Relaxed surfaces of ZnMnS2 (P3m1)

Miller indices refer to the conventional cell with roughly a = 3.9 Å, c = 6.4 Å. A slab's termination, or an adsorbate's site, needn't be the most stable one. Unless it was free, the lattice is the bulk crystal's, which may come from another functional.

A (10-10) slab (8 Mn, 16 S and 8 Zn atoms), relaxed in r2SCAN with the first 16 atoms held:
32
Lattice="6.3933 0 0 0 7.6872 0 0 0 25.4202" pbc="T T F"
S 0.756 1.918 10.481
Mn 3.175 1.898 10.491
Mn 3.175 5.741 10.491
S 0.756 5.762 10.481
S 4.037 3.835 11.599
Zn 6.378 3.84 11.596
S 4.037 7.678 11.599
Zn 6.378 7.684 11.596
S 0.751 0.004 13.821
Mn 3.17 0.024 13.832
S 0.751 3.847 13.821
Mn 3.17 3.868 13.832
S 4.032 1.931 14.94
Zn 6.373 1.925 14.937
S 4.032 5.774 14.94
Zn 6.373 5.769 14.937
S 0.631 0.01 7.065
S 0.631 3.854 7.065
Mn 2.858 0.031 7.595
Mn 2.858 3.875 7.595
Zn 0.037 1.931 8.195
S 4.031 1.939 8.231
Zn 0.037 5.775 8.195
S 4.031 5.782 8.231
S 0.751 1.915 17.164
S 0.751 5.759 17.164
Mn 3.224 1.915 17.262
Mn 3.224 5.759 17.262
Zn 6.011 3.837 17.734
Zn 6.011 7.681 17.734
S 3.931 3.834 18.449
S 3.931 7.678 18.449

A (11-20) slab (8 Mn, 16 S and 8 Zn atoms), relaxed in r2SCAN:
32
Lattice="6.3933 0 0 -0.0097 6.6813 0 0 0 27.75" pbc="T T F"
S 4.044 3.212 6.934
S 0.743 5.615 7.113
Zn 6.127 3.673 7.618
Mn 2.994 5.182 7.569
Mn 3.228 2.245 8.933
Zn 0.044 0.001 9.03
S 4.065 6.678 9.046
S 0.793 2.24 9.089
S 4.072 3.344 10.931
Zn 0.028 3.356 11.025
S 0.791 5.586 11
Mn 3.218 5.592 11.019
Zn 0.03 0.015 12.911
S 4.081 0.019 12.931
S 0.801 2.238 12.922
Mn 3.223 2.26 12.864
Zn 0.025 3.355 14.839
S 4.077 3.359 14.819
S 0.797 5.578 14.828
Mn 3.218 5.601 14.886
Zn 0.033 0.015 16.725
S 0.796 2.245 16.75
Mn 3.222 2.252 16.731
S 4.077 0.003 16.819
Zn 0.039 3.342 18.72
S 4.07 3.337 18.704
S 0.788 5.58 18.661
Mn 3.223 5.585 18.817
Zn 6.131 0.332 20.132
Mn 2.999 1.841 20.181
S 0.748 2.274 20.637
S 4.039 6.553 20.816
